Relaxed surfaces of Sc4BS3 (R-3m)

Miller indices refer to the conventional cell with roughly a = 3.6 Å, c = 36.5 Å. A slab's termination, or an adsorbate's site, needn't be the most stable one. Unless it was free, the lattice is the bulk crystal's, which may come from another functional.

A (01-15) slab (8 B, 24 S and 32 Sc atoms), relaxed in r2SCAN:
64
Lattice="3.6087 0 0 0 26.4937 0 0 0 26.3939" pbc="T T F"
S 0 22.324 7.414
Sc 1.804 24.215 7.866
S 1.804 9.726 8.192
Sc 0 11.53 8.368
Sc 1.804 20.795 8.385
S 0 18.986 8.587
S 1.804 6.173 8.721
Sc 0 7.992 8.803
B 0 25.215 9.037
S 1.804 2.602 9.418
Sc 0 4.47 9.387
Sc 1.804 17.35 9.385
S 0 15.517 9.583
Sc 0 0.781 9.92
B 1.804 25.365 9.894
Sc 1.804 13.594 10.217
B 0 12.055 10.509
Sc 0 23.549 10.688
S 1.804 21.597 10.779
Sc 1.804 10.451 11.001
S 0 8.488 11.227
Sc 0 19.752 11.181
Sc 1.804 6.639 11.406
S 0 4.848 11.805
S 1.804 17.989 11.754
Sc 1.804 3.034 12.108
Sc 0 16.183 12.177
S 0 1.173 12.415
Sc 1.804 25.599 12.573
S 1.804 14.388 12.676
Sc 0 12.391 12.987
B 0 24.035 12.985
B 1.804 10.791 13.406
Sc 1.804 22.435 13.404
S 0 20.438 13.715
Sc 0 9.226 13.818
S 1.804 7.159 13.976
Sc 1.804 18.642 14.214
Sc 0 5.298 14.283
S 1.804 3.484 14.586
S 0 16.837 14.636
Sc 0 1.693 14.984
Sc 1.804 15.073 15.21
S 1.804 26.338 15.164
Sc 0 24.375 15.389
S 0 13.229 15.612
Sc 1.804 11.276 15.703
B 1.804 22.771 15.882
Sc 0 21.232 16.174
Sc 1.804 7.551 16.471
B 0 9.461 16.497
S 1.804 19.309 16.808
Sc 1.804 3.862 17.004
S 0 5.73 16.973
Sc 0 17.476 17.006
B 1.804 9.61 17.354
Sc 1.804 0.34 17.588
S 0 2.159 17.67
S 1.804 15.84 17.803
Sc 0 14.031 18.006
Sc 1.804 23.296 18.023
S 0 25.1 18.198
Sc 0 10.61 18.525
S 1.804 12.501 18.976

A (01-15) slab (8 B, 24 S and 32 Sc atoms), relaxed in r2SCAN with the first 24 atoms held:
64
Lattice="3.6087 0 0 0 26.4937 0 0 0 26.1204" pbc="T T F"
S 0 7.238 11.038
S 1.804 20.485 11.038
Sc 1.804 5.421 11.394
Sc 0 18.668 11.394
S 0 3.609 11.752
S 1.804 16.856 11.752
Sc 1.804 1.6 12.026
Sc 0 14.846 12.026
B 0 0 12.474
B 1.804 13.247 12.474
Sc 0 11.647 12.923
Sc 1.804 24.894 12.923
S 1.804 9.637 13.197
S 0 22.884 13.197
Sc 0 7.826 13.555
Sc 1.804 21.073 13.555
S 1.804 6.009 13.911
S 0 19.256 13.911
Sc 0 4.192 14.267
Sc 1.804 17.439 14.267
S 1.804 2.381 14.625
S 0 15.627 14.625
Sc 0 0.371 14.899
Sc 1.804 13.618 14.899
S 1.804 11.958 7.404
S 0 25.205 7.404
Sc 0 10.407 7.901
Sc 1.804 23.653 7.901
S 1.804 8.422 8.002
S 0 21.668 8.002
Sc 0 6.664 8.657
Sc 1.804 19.911 8.657
S 1.804 4.819 8.762
S 0 18.066 8.762
Sc 0 2.786 9.35
Sc 1.804 16.033 9.35
B 1.804 1.289 9.718
B 0 14.536 9.718
Sc 1.804 12.89 9.928
Sc 0 26.137 9.928
S 0 10.859 10.341
S 1.804 24.106 10.341
Sc 1.804 9.011 10.661
Sc 0 22.258 10.661
B 0 12.047 15.312
B 1.804 25.294 15.312
Sc 1.804 10.45 15.702
Sc 0 23.697 15.702
S 0 8.349 16.122
S 1.804 21.596 16.122
Sc 1.804 6.473 16.346
Sc 0 19.72 16.346
Sc 1.804 2.917 17.02
S 0 4.751 16.963
Sc 0 16.164 17.02
S 1.804 17.998 16.963
S 0 1.216 17.632
Sc 0 12.487 17.621
S 1.804 14.463 17.632
Sc 1.804 25.734 17.621
B 1.804 10.851 18.049
B 0 24.097 18.049
Sc 0 9.531 18.41
Sc 1.804 22.778 18.41

A (01-18) slab (8 B, 24 S and 32 Sc atoms), relaxed in r2SCAN:
64
Lattice="3.6087 0 0 0 29.5162 0 0 0 22.8955" pbc="T T F"
S 0 10.934 7.316
S 0 25.692 7.316
S 0 14.607 7.423
S 0 29.365 7.423
S 0 7.205 7.486
S 0 21.963 7.486
Sc 1.804 12.794 7.646
Sc 1.804 27.552 7.646
Sc 1.804 5.071 7.733
Sc 1.804 9.082 7.703
Sc 1.804 19.829 7.733
Sc 1.804 23.84 7.703
Sc 1.804 1.85 7.827
B 0 3.518 7.789
Sc 1.804 16.609 7.827
B 0 18.276 7.789
Sc 0 10.964 10.003
Sc 0 25.722 10.003
Sc 0 3.408 10.14
S 1.804 12.84 10.103
Sc 0 18.166 10.14
S 1.804 27.598 10.103
Sc 0 0.102 10.232
B 1.804 1.734 10.228
Sc 0 7.297 10.153
S 1.804 9.139 10.17
Sc 0 14.86 10.232
B 1.804 16.493 10.228
Sc 0 22.055 10.153
S 1.804 23.897 10.17
S 1.804 5.448 10.271
S 1.804 20.206 10.271
S 0 11.075 12.625
S 0 25.833 12.625
B 0 0.03 12.667
Sc 1.804 1.663 12.663
S 0 7.384 12.726
Sc 1.804 9.226 12.743
B 0 14.788 12.667
Sc 1.804 16.421 12.663
S 0 22.142 12.726
Sc 1.804 23.984 12.743
S 0 3.683 12.793
Sc 1.804 13.115 12.755
S 0 18.441 12.793
Sc 1.804 27.873 12.755
Sc 1.804 5.559 12.892
Sc 1.804 20.317 12.892
B 1.804 13.005 15.106
Sc 0 14.672 15.069
B 1.804 27.763 15.106
Sc 0 29.431 15.069
Sc 0 3.729 15.249
Sc 0 7.441 15.193
Sc 0 11.452 15.163
Sc 0 18.487 15.249
Sc 0 22.199 15.193
Sc 0 26.21 15.163
S 1.804 9.318 15.41
S 1.804 24.076 15.41
S 1.804 1.916 15.473
S 1.804 16.674 15.473
S 1.804 5.589 15.58
S 1.804 20.347 15.58

A (0 1 -1 11) slab (10 B, 30 S and 40 Sc atoms), relaxed in r2SCAN with the first 30 atoms held:
80
Lattice="3.6087 0 0 0 33.446 0 0 0 25.847" pbc="T T F"
S 0 6.661 10.878
S 1.804 23.384 10.878
Sc 1.804 8.642 11.312
Sc 0 25.365 11.312
B 0 10.299 11.44
B 1.804 27.022 11.44
Sc 1.804 11.955 11.568
Sc 0 28.678 11.568
S 0 13.936 12.002
S 1.804 30.659 12.002
Sc 1.804 15.761 12.288
Sc 0 32.484 12.288
S 1.804 0.866 12.578
S 0 17.589 12.578
Sc 0 2.695 12.869
Sc 1.804 19.418 12.869
S 1.804 4.519 13.155
S 0 21.242 13.155
Sc 0 6.501 13.589
Sc 1.804 23.224 13.589
B 1.804 8.157 13.717
B 0 24.88 13.717
Sc 0 9.814 13.845
Sc 1.804 26.537 13.845
S 1.804 11.795 14.279
S 0 28.518 14.279
Sc 0 13.619 14.565
Sc 1.804 30.342 14.565
S 1.804 15.448 14.855
S 0 32.171 14.855
S 1.804 1.774 7.375
S 0 18.497 7.375
Sc 0 3.411 7.856
S 1.804 5.327 7.858
Sc 1.804 20.134 7.856
S 0 22.05 7.858
Sc 0 7.082 8.456
S 1.804 8.87 8.469
Sc 1.804 23.805 8.456
S 0 25.593 8.469
Sc 0 10.752 9.098
Sc 1.804 27.475 9.098
B 1.804 12.428 9.259
B 0 29.151 9.259
Sc 0 13.98 9.44
Sc 1.804 30.703 9.44
S 1.804 16.032 9.672
S 0 32.755 9.672
Sc 1.804 1.166 9.814
Sc 0 17.889 9.814
S 0 2.994 10.313
S 1.804 19.717 10.313
Sc 1.804 4.843 10.53
Sc 0 21.566 10.53
Sc 1.804 0.483 15.21
Sc 0 17.206 15.21
S 0 2.335 15.395
S 1.804 19.058 15.395
Sc 1.804 4.372 15.842
Sc 0 21.095 15.842
B 0 6.057 16.04
Sc 1.804 7.724 16.047
B 1.804 22.78 16.04
Sc 0 24.447 16.047
S 0 9.642 16.698
Sc 1.804 11.439 16.705
S 1.804 26.365 16.698
Sc 0 28.162 16.705
S 0 13.203 17.295
Sc 1.804 15.076 17.28
S 1.804 29.926 17.295
Sc 0 31.799 17.28
S 1.804 0.119 17.858
S 0 16.842 17.858
Sc 0 2.193 17.95
Sc 1.804 18.915 17.95
B 1.804 3.745 18.148
B 0 20.468 18.148
Sc 0 5.241 18.262
Sc 1.804 21.964 18.262
